Relaxed structures from a DFT study of interstitial H at the intrinsic stacking fault on (111) in ZnSe (F-43m)

They can include metastable forms and reference structures, such as a clean host or a free molecule. Learned potentials proposed many of the starting structures, and made any amorphous part.

A guest at one site (HSe96Zn96, charge +1), relaxed in r2SCAN:
193
Lattice="12.0207 -6.9402 0 0 13.8803 0 0 0 26.1967" pbc="T T T"
Se 6.016 -3.466 2.437
Se 10.02 -3.463 2.433
Se 0.006 0.005 2.436
Se 4.014 0.003 2.436
Se 8.019 0.004 2.437
Se 2.009 3.476 2.436
Se 6.029 3.482 2.422
Se 10.026 3.473 2.432
Se 0.005 6.944 2.437
Se 4.012 6.944 2.437
Se 8.02 6.948 2.432
Se 2.01 10.411 2.433
Zn 8.019 -4.621 3.242
Zn 2.01 -1.158 3.229
Zn 6.018 -1.154 3.243
Zn 10.023 -1.151 3.243
Zn 0.001 2.321 3.229
Zn 4.028 2.326 3.207
Zn 8.023 2.318 3.238
Zn 2.009 5.791 3.243
Zn 6.018 5.791 3.238
Zn 10.02 5.786 3.227
Zn 0.007 9.257 3.242
Zn 4.013 9.257 3.243
Se 8.023 -4.62 5.707
Se 12.017 -4.615 5.703
Se 6.022 -1.157 5.708
Se 10.024 -1.153 5.705
Se 4.054 2.342 5.673
Se 8.029 2.32 5.701
Se 2.008 5.795 5.708
Se 6.022 5.795 5.701
Se 10.009 5.78 5.695
Se 0.009 9.26 5.707
Se 4.012 9.26 5.705
Se 2.011 12.717 5.703
Zn 2.034 1.176 6.341
Zn 4.026 -2.314 6.516
Zn 8.027 -2.309 6.525
Zn 6.038 1.153 6.506
Zn 10.027 1.159 6.511
Zn 0.008 4.645 6.516
Zn 8.008 4.624 6.523
Zn 12.007 4.637 6.484
Zn 4.017 4.654 6.506
Zn 2.012 8.108 6.525
Zn 6.017 8.105 6.511
Zn 10.018 8.081 6.484
Se 2.321 1.341 8.851
Se 8.02 -2.32 8.984
Se 12.011 -2.308 8.98
Se 10.025 1.133 8.971
Se 6.064 1.173 8.97
Se 8.022 4.633 8.983
Se 12.012 4.569 8.967
Se 4.047 4.667 8.97
Se 2 8.107 8.984
Se 5.993 8.117 8.971
Se 9.962 8.12 8.967
Se 4.005 11.558 8.98
H 1.113 0.643 9.326
Zn 6.019 -3.466 9.822
Zn 8.04 -0.015 9.82
Zn 9.986 3.412 9.816
Zn 6.027 3.481 9.825
Zn 0.007 6.947 9.822
Zn 7.947 6.944 9.816
Zn 4.006 6.972 9.82
Zn 10.015 -3.446 9.855
Zn 4.167 -0.064 9.852
Zn 2.027 3.642 9.852
Zn 2.023 10.398 9.855
Zn 11.427 6.599 10.054
Se 10.012 -3.472 12.292
Se 4.014 -0.011 12.275
Se 8.011 -0.004 12.271
Se 12.017 0 12.273
Se 1.996 3.483 12.275
Se 6.005 3.468 12.272
Se 10.007 3.462 12.27
Se 4.001 6.942 12.271
Se 8.001 6.937 12.27
Se 11.989 6.923 12.338
Se 1.998 10.409 12.292
Se 6.008 10.409 12.273
Zn 8.003 -2.311 13.115
Zn 12.008 -2.302 13.122
Zn 10.011 1.148 13.112
Zn 2.033 1.175 13.086
Zn 6.02 1.16 13.113
Zn 4.014 4.635 13.113
Zn 8.005 4.623 13.112
Zn 12.007 4.582 13.149
Zn 1.999 8.088 13.115
Zn 5.999 8.098 13.112
Zn 9.971 8.109 13.149
Zn 4.009 11.552 13.122
Se 1.993 1.152 15.533
Se 8.007 -2.314 15.562
Se 12.015 -2.314 15.565
Se 6.005 1.156 15.558
Se 10.011 1.153 15.559
Se 4.003 4.624 15.558
Se 8.009 4.625 15.558
Se 12.014 4.616 15.582
Se 1.998 8.092 15.562
Se 6.003 8.095 15.559
Se 10.003 8.098 15.582
Se 4.002 11.564 15.565
Zn 10.009 -3.463 16.393
Zn 4 0 16.378
Zn 8.008 -0.001 16.386
Zn 12.015 0 16.388
Zn 1.999 3.466 16.378
Zn 6.006 3.469 16.384
Zn 10.004 3.461 16.393
Zn 4.002 6.937 16.386
Zn 7.998 6.935 16.393
Zn 12.014 6.937 16.383
Zn 2.004 10.401 16.394
Zn 6.007 10.407 16.388
Se 10.014 -3.469 18.836
Se 0 0.001 18.827
Se 4.002 0.001 18.822
Se 8.01 0 18.83
Se 12.017 -0.001 18.831
Se 2.001 3.467 18.822
Se 6.008 3.47 18.828
Se 10.013 3.468 18.835
Se 4.004 6.938 18.83
Se 8.009 6.939 18.835
Se 2.002 10.408 18.836
Se 6.007 10.409 18.831
Zn 12.019 -4.626 19.647
Zn 2.002 -1.157 19.647
Zn 6.006 -1.156 19.644
Zn 4.004 2.313 19.645
Zn 2 5.781 19.644
Zn 10.016 5.784 19.645
Zn 10.013 -1.155 19.65
Zn 8.009 2.312 19.65
Zn 12.018 2.312 19.65
Zn 6.006 5.781 19.65
Zn 4.006 9.25 19.65
Zn 8.01 9.254 19.65
Se 8.014 -4.626 22.099
Se 2.005 -1.155 22.096
Se 6.009 -1.155 22.094
Se 10.016 -1.155 22.099
Se 0.001 2.315 22.096
Se 4.007 2.314 22.095
Se 8.013 2.314 22.099
Se 2.003 5.783 22.094
Se 6.01 5.784 22.099
Se 10.02 5.786 22.095
Se 0 9.254 22.099
Se 4.007 9.253 22.099
Zn 10.019 -5.781 22.909
Zn 4.008 -2.313 22.909
Zn 8.012 -2.311 22.909
Zn 2.005 1.158 22.91
Zn 6.01 1.157 22.909
Zn 10.017 1.158 22.911
Zn 0 4.629 22.909
Zn 4.006 4.628 22.909
Zn 8.017 4.629 22.906
Zn 2.004 8.096 22.909
Zn 6.011 8.098 22.911
Zn 0.002 11.569 22.909
Se 10.022 -5.78 25.363
Se 4.011 -2.311 25.364
Se 8.015 -2.31 25.364
Se 2.008 1.16 25.365
Se 6.013 1.159 25.363
Se 10.02 1.159 25.366
Se 0.003 4.631 25.364
Se 4.009 4.63 25.363
Se 8.021 4.632 25.359
Se 2.006 8.098 25.364
Se 6.013 8.1 25.366
Se 0.004 11.571 25.363
Zn 6.014 -3.468 26.174
Zn 10.019 -3.466 26.169
Zn 0.004 0.004 26.171
Zn 4.011 0.002 26.171
Zn 8.016 0.003 26.174
Zn 2.006 3.474 26.171
Zn 6.018 3.476 26.161
Zn 10.022 3.473 26.17
Zn 0.003 6.943 26.174
Zn 4.01 6.943 26.174
Zn 8.018 6.945 26.17
Zn 2.007 10.412 26.169

A guest at one site (HSe96Zn96, charge +1), relaxed in r2SCAN:
193
Lattice="12.0207 -6.9402 0 0 13.8803 0 0 0 26.1967" pbc="T T T"
Se 6.009 -3.47 2.434
Se 9.994 -3.455 2.415
Se 0 0.001 2.431
Se 4.008 0.001 2.431
Se 8.015 0.004 2.434
Se 12.019 0.001 2.434
Se 2.004 3.472 2.431
Se 6.035 3.485 2.415
Se 10.02 3.47 2.434
Se 4.01 6.941 2.434
Se 8.014 6.944 2.434
Se 2.004 10.384 2.415
Zn 11.988 -4.606 3.184
Zn 6.016 -1.158 3.233
Zn 10.017 -1.149 3.247
Zn 4.042 2.334 3.184
Zn 8.021 2.313 3.247
Zn 12.017 2.311 3.247
Zn 2.004 5.791 3.233
Zn 6.012 5.791 3.247
Zn 10.013 5.782 3.233
Zn 4.013 9.251 3.247
Zn 8.009 9.253 3.247
Zn 2.004 12.686 3.184
Se 8.016 -4.627 5.708
Se 11.972 -4.596 5.673
Se 6.028 -1.165 5.698
Se 10.021 -1.156 5.708
Se 4.058 2.344 5.673
Se 8.013 2.313 5.708
Se 2.004 5.805 5.698
Se 6.008 5.785 5.708
Se 10.001 5.775 5.698
Se 0 9.258 5.708
Se 4.009 9.258 5.708
Se 2.004 12.667 5.673
Zn 2.004 1.158 5.797
Zn 4.052 -2.318 6.529
Zn 8.03 -2.32 6.537
Zn 6.039 1.123 6.529
Zn 10.018 1.158 6.528
Zn 8 4.62 6.537
Zn 11.977 4.622 6.529
Zn 0.017 4.67 6.529
Zn 3.991 4.67 6.529
Zn 2.004 8.116 6.537
Zn 6.011 8.098 6.528
Zn 9.99 8.063 6.529
H 2.003 1.158 7.887
Se 10.008 -5.776 8.982
Se 8.015 -2.312 8.988
Se 12.011 -2.306 8.982
Se 6.022 1.164 8.982
Se 10.018 1.158 8.981
Se 4.018 4.634 8.982
Se 8.014 4.628 8.988
Se 2.004 8.099 8.988
Se 6.011 8.098 8.981
Se 0.001 11.556 8.982
Se 4.007 11.556 8.982
Se 2.004 1.158 9.36
Zn 10.01 -3.464 9.833
Zn 8.028 -0.001 9.82
Zn 12.017 0.014 9.82
Zn 6.02 3.476 9.833
Zn 10.009 3.462 9.82
Zn 8.001 6.939 9.82
Zn 4.012 6.954 9.82
Zn 2.004 10.402 9.833
Zn 6.02 10.402 9.82
Zn 4.145 -0.078 9.896
Zn 2.004 3.63 9.896
Zn 11.884 6.862 9.896
Se 6.012 -3.47 12.271
Se 10.019 -3.469 12.279
Se 4.022 -0.007 12.321
Se 8.016 0.001 12.271
Se 2.004 3.488 12.321
Se 6.01 3.471 12.279
Se 10.017 3.47 12.271
Se 0 6.943 12.271
Se 4.008 6.943 12.271
Se 8.013 6.941 12.271
Se 12.007 6.934 12.321
Se 2.004 10.413 12.279
Zn 8.012 -2.311 13.107
Zn 12.005 -2.297 13.127
Zn 2.004 1.158 13.132
Zn 6.032 1.165 13.127
Zn 10.018 1.158 13.106
Zn 4.024 4.643 13.127
Zn 8.017 4.629 13.107
Zn 12.017 4.607 13.127
Zn 2.004 8.096 13.107
Zn 6.011 8.098 13.106
Zn 9.997 8.105 13.127
Zn 4.012 11.547 13.127
Se 10.013 -5.779 15.571
Se 8.013 -2.311 15.557
Se 12.017 -2.309 15.57
Se 2.004 1.158 15.571
Se 6.016 1.161 15.57
Se 10.018 1.158 15.555
Se 4.012 4.631 15.571
Se 8.016 4.629 15.557
Se 2.004 8.097 15.557
Se 6.011 8.098 15.555
Se 0.001 11.563 15.571
Se 4.008 11.563 15.57
Zn 6.015 -3.472 16.384
Zn 10.012 -3.465 16.389
Zn 4.012 -0.001 16.385
Zn 8.019 0 16.384
Zn 2.004 3.477 16.385
Zn 6.017 3.475 16.389
Zn 10.014 3.468 16.384
Zn 0 6.947 16.384
Zn 4.009 6.947 16.384
Zn 8.01 6.94 16.384
Zn 12.017 6.939 16.385
Zn 2.004 10.405 16.389
Se 6.012 -3.47 18.83
Se 10.017 -3.468 18.834
Se 0.001 0.002 18.83
Se 4.008 0.001 18.83
Se 8.016 0.001 18.83
Se 2.004 3.472 18.83
Se 6.012 3.472 18.834
Se 10.017 3.471 18.83
Se 0 6.943 18.83
Se 4.008 6.943 18.83
Se 8.013 6.941 18.83
Se 2.004 10.41 18.834
Zn 8.014 -4.626 19.646
Zn 2.004 -1.156 19.644
Zn 6.012 -1.156 19.641
Zn 10.019 -1.154 19.646
Zn 0 2.315 19.644
Zn 4.008 2.315 19.644
Zn 8.015 2.314 19.646
Zn 2.004 5.786 19.641
Zn 6.01 5.786 19.646
Zn 10.017 5.784 19.641
Zn -0.001 9.255 19.646
Zn 4.009 9.255 19.646
Se 8.014 -4.625 22.097
Se 2.004 -1.155 22.096
Se 6.01 -1.154 22.093
Se 10.018 -1.155 22.097
Se 0.001 2.315 22.096
Se 4.008 2.315 22.096
Se 8.015 2.315 22.097
Se 2.004 5.784 22.093
Se 6.011 5.785 22.097
Se 10.019 5.786 22.093
Se 0 9.255 22.097
Se 4.008 9.255 22.097
Zn 10.018 -5.782 22.904
Zn 4.008 -2.312 22.904
Zn 8.012 -2.311 22.902
Zn 2.004 1.158 22.903
Zn 6.011 1.158 22.904
Zn 10.018 1.158 22.907
Zn 0.001 4.629 22.904
Zn 4.007 4.629 22.904
Zn 8.017 4.63 22.902
Zn 2.004 8.096 22.902
Zn 6.011 8.098 22.907
Zn 0 11.569 22.904
Se 10.017 -5.782 25.361
Se 4.008 -2.313 25.361
Se 8.008 -2.308 25.357
Se 2.004 1.158 25.362
Se 6.012 1.158 25.361
Se 10.018 1.158 25.363
Se 0 4.629 25.361
Se 4.008 4.629 25.361
Se 8.021 4.632 25.357
Se 2.004 8.091 25.357
Se 6.011 8.098 25.363
Se 0.001 11.568 25.361
Zn 6.01 -3.47 26.17
Zn 10.011 -3.465 26.151
Zn 0 0.001 26.161
Zn 4.009 0.001 26.161
Zn 8.016 0.003 26.17
Zn 2.004 3.473 26.161
Zn 6.018 3.476 26.151
Zn 10.019 3.47 26.17
Zn -0.001 6.942 26.17
Zn 4.009 6.942 26.17
Zn 8.014 6.943 26.17
Zn 2.004 10.404 26.151

A guest at one site (HSe96Zn96, charge +1), relaxed in r2SCAN:
193
Lattice="12.0207 -6.9402 0 0 13.8803 0 0 0 26.1967" pbc="T T T"
Zn 6.006 3.468 -0.002
Se 6.012 -3.469 2.444
Se 10.019 -3.468 2.445
Se 0.002 0.002 2.444
Se 4.008 0.001 2.443
Se 8.014 0.002 2.442
Se 2.004 3.471 2.443
Se 6.01 3.471 2.446
Se 10.02 3.473 2.445
Se 0.001 6.942 2.444
Se 4.008 6.94 2.442
Se 8.017 6.942 2.445
Se 2.006 10.412 2.445
Zn 8.016 -4.625 3.258
Zn 2.005 -1.155 3.257
Zn 6.012 -1.156 3.256
Zn 10.018 -1.154 3.255
Zn 0.001 2.315 3.257
Zn 4.007 2.314 3.257
Zn 8.016 2.315 3.254
Zn 2.005 5.785 3.256
Zn 6.013 5.786 3.254
Zn 10.02 5.786 3.258
Zn 0.002 9.255 3.258
Zn 4.009 9.254 3.255
Se 8.019 -4.624 5.713
Se 2.007 -1.154 5.712
Se 6.014 -1.155 5.71
Se 10.019 -1.152 5.709
Se 0.004 2.316 5.712
Se 4.01 2.316 5.711
Se 8.02 2.318 5.708
Se 2.007 5.787 5.71
Se 6.017 5.788 5.708
Se 10.023 5.787 5.713
Se 0.005 9.258 5.713
Se 4.012 9.254 5.709
Zn 10.022 -5.78 6.522
Zn 4.011 -2.314 6.514
Zn 8.018 -2.31 6.519
Zn 2.007 1.16 6.519
Zn 6.018 1.161 6.512
Zn 10.022 1.161 6.519
Zn 0.001 4.632 6.514
Zn 4.014 4.632 6.512
Zn 8.018 4.63 6.518
Zn 2.008 8.1 6.519
Zn 6.016 8.1 6.519
Zn 0.005 11.571 6.522
Se 10.024 -5.78 8.984
Se 4.013 -2.317 8.973
Se 8.021 -2.31 8.979
Se 2.014 1.163 8.981
Se 6.026 1.165 8.97
Se 10.025 1.162 8.978
Se -0.001 4.634 8.973
Se 4.021 4.637 8.97
Se 8.02 4.631 8.977
Se 2.009 8.103 8.979
Se 6.018 8.102 8.978
Se 0.006 11.572 8.984
Zn 6.019 -3.466 9.79
Zn 10.022 -3.466 9.793
Zn 0.008 0.005 9.784
Zn 4.029 -0.001 9.76
Zn 8.024 0.003 9.787
Zn 2.012 3.491 9.76
Zn 6.018 3.475 9.788
Zn 10.02 3.474 9.788
Zn 0.007 6.946 9.79
Zn 4.014 6.949 9.787
Zn 8.018 6.942 9.788
Zn 2.009 10.414 9.793
Se 4.048 -0.009 12.23
Se 2.016 3.512 12.23
Se 6.019 -3.464 12.258
Se 10.022 -3.469 12.266
Se 0.013 0.008 12.273
Se 8.03 -0.001 12.254
Se 6.017 3.474 12.258
Se 10.016 3.473 12.258
Se 0.009 6.945 12.258
Se 8.015 6.938 12.258
Se 4.014 6.955 12.254
Se 2.006 10.415 12.266
Zn 2.044 1.181 12.903
Zn 10.014 8.095 13.05
Zn 4.014 -2.316 13.071
Zn 8.018 -2.308 13.082
Zn 6.039 1.162 13.068
Zn 10.027 1.158 13.073
Zn 0.001 4.635 13.071
Zn 4.025 4.649 13.068
Zn 8.016 4.628 13.083
Zn 12.017 4.626 13.051
Zn 2.009 8.099 13.082
Zn 6.015 8.106 13.073
Se 2.318 1.339 15.425
Se 8.016 -2.318 15.546
Se 12.014 -2.309 15.541
Se 10.023 1.134 15.538
Se 6.059 1.171 15.538
Se 8.021 4.632 15.549
Se 12.013 4.567 15.538
Se 4.042 4.662 15.538
Se 2 8.102 15.546
Se 5.993 8.114 15.538
Se 9.961 8.122 15.538
Se 4.007 11.56 15.542
H 1.105 0.638 15.874
Zn 6.019 -3.468 16.382
Zn 10.015 -3.439 16.408
Zn 4.162 -0.066 16.424
Zn 8.037 -0.015 16.383
Zn 9.983 3.413 16.382
Zn 6.025 3.479 16.387
Zn 2.022 3.638 16.424
Zn 0.006 6.948 16.382
Zn 7.947 6.94 16.382
Zn 4.005 6.968 16.383
Zn 2.029 10.394 16.408
Zn 11.425 6.597 16.621
Se 9.998 -3.463 18.839
Se 4.004 -0.003 18.841
Se 8.008 -0.001 18.829
Se 12.016 -0.005 18.828
Se 1.999 3.47 18.841
Se 6.009 3.47 18.829
Se 10.01 3.466 18.831
Se 4.002 6.937 18.829
Se 8.006 6.937 18.831
Se 1.999 10.391 18.839
Se 6.003 10.41 18.828
Se 12.004 6.931 18.895
Zn 11.995 -4.589 19.663
Zn 6.016 -1.165 19.668
Zn 10.01 -1.145 19.665
Zn 4.015 2.319 19.661
Zn 8.006 2.307 19.661
Zn 12.007 2.301 19.663
Zn 1.999 5.794 19.668
Zn 6 5.78 19.661
Zn 9.972 5.758 19.713
Zn 4.013 9.242 19.665
Zn 7.996 9.249 19.663
Zn 2.023 12.683 19.663
Se 12.017 -4.629 22.102
Se 6.007 -1.159 22.107
Se 10.013 -1.157 22.106
Se 4.004 2.313 22.101
Se 8.009 2.31 22.104
Se 12.016 2.31 22.104
Se 1.999 5.782 22.107
Se 6.005 5.782 22.104
Se 10.005 5.777 22.135
Se 4.004 9.251 22.106
Se 8.008 9.252 22.104
Se 1.999 12.722 22.102
Zn 10.01 -5.778 22.931
Zn 8.011 -2.315 22.929
Zn 12.016 -2.312 22.929
Zn 2.003 1.157 22.925
Zn 6.007 1.155 22.928
Zn 10.012 1.156 22.93
Zn 4.003 4.626 22.928
Zn 7.996 4.617 22.94
Zn 2 8.096 22.929
Zn 6.006 8.094 22.93
Zn 0 11.559 22.931
Zn 4.005 11.563 22.929
Se 10.016 -5.782 25.375
Se 8.012 -2.314 25.373
Se 12.019 -2.314 25.373
Se 2.002 1.156 25.37
Se 6.008 1.157 25.372
Se 10.016 1.157 25.374
Se 4.005 4.626 25.372
Se 8.009 4.625 25.381
Se 2.002 8.097 25.373
Se 6.009 8.096 25.374
Se 0 11.566 25.375
Se 4.005 11.567 25.373
Zn 6.009 -3.47 26.191
Zn 10.016 -3.469 26.193
Zn -0.001 0 26.191
Zn 4.005 0 26.19
Zn 8.012 0 26.19
Zn 2.002 3.47 26.19
Zn 10.017 3.47 26.192
Zn -0.001 6.94 26.191
Zn 4.005 6.939 26.19
Zn 8.013 6.941 26.192
Zn 2.003 10.409 26.193

A guest at one site (HSe96Zn96, charge +1), relaxed in r2SCAN:
193
Lattice="12.0207 -6.9402 0 0 13.8803 0 0 0 26.1967" pbc="T T T"
Se 6.01 -3.469 2.441
Se 10.02 -3.47 2.447
Se 0.001 0.001 2.445
Se 4.007 0.002 2.445
Se 8.014 0.002 2.441
Se 2.004 3.471 2.445
Se 6.009 3.47 2.447
Se 10.018 3.471 2.441
Se 0 6.941 2.441
Se 4.008 6.941 2.441
Se 8.014 6.942 2.441
Se 2.004 10.414 2.447
Zn 8.013 -4.625 3.249
Zn 6.012 -1.156 3.249
Zn 10.017 -1.154 3.249
Zn 8.016 2.315 3.249
Zn 2.004 5.786 3.249
Zn 6.012 5.786 3.249
Zn 10.017 5.784 3.249
Zn 0 9.253 3.249
Zn 4.008 9.253 3.249
Zn 2.004 -1.152 3.256
Zn 0.003 2.313 3.256
Zn 4.005 2.313 3.256
Se 8.01 -4.623 5.706
Se 2.004 -1.154 5.717
Se 6.011 -1.155 5.707
Se 10.013 -1.153 5.706
Se 0.002 2.314 5.717
Se 4.006 2.314 5.717
Se 8.019 2.318 5.706
Se 2.004 5.785 5.707
Se 6.015 5.787 5.706
Se 10.017 5.785 5.707
Se 0.001 9.25 5.706
Se 4.007 9.25 5.706
Zn 8.013 -2.311 6.517
Zn 12.017 -2.306 6.504
Zn 2.004 1.158 6.519
Zn 6.018 1.159 6.504
Zn 10.018 1.158 6.518
Zn 4.012 4.634 6.504
Zn 8.015 4.629 6.517
Zn 12.018 4.621 6.504
Zn 2.004 8.097 6.517
Zn 6.011 8.098 6.518
Zn 10.01 8.099 6.504
Zn 4.01 11.561 6.504
Se 9.999 -5.774 8.964
Se 8.011 -2.31 8.977
Se 12.005 -2.3 8.964
Se 2.004 1.158 9.015
Se 6.029 1.166 8.964
Se 10.018 1.158 8.979
Se 4.024 4.64 8.964
Se 8.018 4.63 8.977
Se 12.019 4.608 8.964
Se 2.004 8.094 8.977
Se 6.011 8.098 8.979
Se 4.01 11.548 8.964
Zn 4.057 -0.027 9.739
Zn 2.004 3.528 9.739
Zn 11.972 6.913 9.739
Zn 6.017 -3.474 9.797
Zn 10.011 -3.465 9.787
Zn 8.022 -0.001 9.797
Zn 6.017 3.475 9.787
Zn 10.012 3.466 9.797
Zn -0.001 6.949 9.797
Zn 4.009 6.949 9.797
Zn 8.007 6.939 9.797
Zn 2.004 10.404 9.787
Se 4.066 -0.032 12.231
Se 2.004 3.539 12.231
Se 11.963 6.908 12.231
Se 6.011 -3.47 12.262
Se 10.005 -3.462 12.255
Se 8.016 0.002 12.262
Zn 2.004 1.158 12.253
Se 6.023 3.479 12.255
Se 10.017 3.47 12.262
Se -0.001 6.942 12.262
Se 4.008 6.942 12.262
Se 8.013 6.942 12.262
Se 2.004 10.397 12.255
Zn 9.987 -5.754 13.093
Zn 8.003 -2.306 13.098
Zn 11.981 -2.3 13.092
Zn 6.041 1.187 13.092
Zn 10.018 1.158 13.092
Zn 4.047 4.64 13.092
Zn 8.025 4.635 13.098
Zn 2.004 8.085 13.098
Zn 6.011 8.098 13.092
Zn 0.01 11.527 13.093
Zn 3.998 11.527 13.092
H 2.004 1.158 14.438
Se 10.005 -5.775 15.549
Se 12.009 -2.304 15.549
Se 6.023 1.165 15.549
Se 10.018 1.158 15.549
Se 4.019 4.636 15.549
Se 6.011 8.098 15.549
Se 0 11.554 15.549
Se 4.008 11.554 15.549
Se 8.015 -2.312 15.553
Se 8.013 4.628 15.553
Se 2.004 8.099 15.553
Se 2.004 1.158 15.91
Zn 10.011 -3.465 16.396
Zn 8.028 -0.003 16.384
Zn 12.019 0.016 16.384
Zn 6.018 3.476 16.396
Zn 10.007 3.462 16.384
Zn 8.001 6.937 16.384
Zn 4.01 6.956 16.384
Zn 2.004 10.403 16.396
Zn 6.022 10.402 16.384
Zn 4.14 -0.075 16.452
Zn 2.004 3.625 16.452
Zn 11.889 6.865 16.452
Se 6.012 -3.47 18.83
Se 10.014 -3.467 18.835
Se 8.015 0.001 18.83
Se 6.014 3.473 18.835
Se 10.016 3.47 18.83
Se 0 6.943 18.83
Se 4.007 6.943 18.83
Se 8.013 6.941 18.83
Se 2.004 10.407 18.835
Se 4.02 -0.006 18.874
Se 2.004 3.486 18.874
Se 12.008 6.934 18.874
Zn 12.006 -4.617 19.672
Zn 6.034 -1.169 19.68
Zn 10.019 -1.151 19.658
Zn 4.022 2.323 19.672
Zn 8.017 2.311 19.658
Zn 12.017 2.314 19.658
Zn 2.004 5.812 19.68
Zn 6.009 5.789 19.658
Zn 9.994 5.771 19.68
Zn 4.012 9.254 19.658
Zn 8.011 9.252 19.658
Zn 2.004 12.708 19.672
Se 8.014 -4.627 22.103
Se 2.004 -1.157 22.113
Se 6.017 -1.159 22.118
Se 10.019 -1.155 22.103
Se -0.001 2.315 22.113
Se 4.008 2.315 22.113
Se 8.014 2.314 22.103
Se 2.004 5.792 22.118
Se 6.01 5.785 22.103
Se 10.012 5.781 22.118
Se 0 9.256 22.103
Se 4.008 9.256 22.103
Zn 10.014 -5.783 22.928
Zn 4.009 -2.315 22.928
Zn 8.021 -2.316 22.93
Zn 2.004 1.158 22.928
Zn 6.014 1.158 22.928
Zn 10.018 1.158 22.923
Zn -0.001 4.631 22.928
Zn 4.009 4.631 22.928
Zn 8.007 4.624 22.929
Zn 12.019 4.625 22.928
Zn 2.004 8.107 22.93
Zn 6.011 8.098 22.923
Se 10.018 -5.782 25.375
Se 4.007 -2.312 25.375
Se 8.018 -2.314 25.376
Se 2.004 1.158 25.375
Se 6.011 1.158 25.375
Se 10.018 1.158 25.37
Se 0 4.628 25.375
Se 4.007 4.628 25.375
Se 8.011 4.626 25.376
Se 2.004 8.102 25.376
Se 6.011 8.098 25.37
Se 0 11.568 25.375
Zn 6.012 -3.469 26.185
Zn 10.02 -3.47 26.192
Zn 0 0.001 26.189
Zn 4.007 0.001 26.188
Zn 8.015 0.001 26.185
Zn 2.004 3.472 26.188
Zn 6.008 3.47 26.192
Zn 10.017 3.471 26.185
Zn 0 6.943 26.185
Zn 4.007 6.943 26.185
Zn 8.013 6.941 26.185
Zn 2.004 10.414 26.192
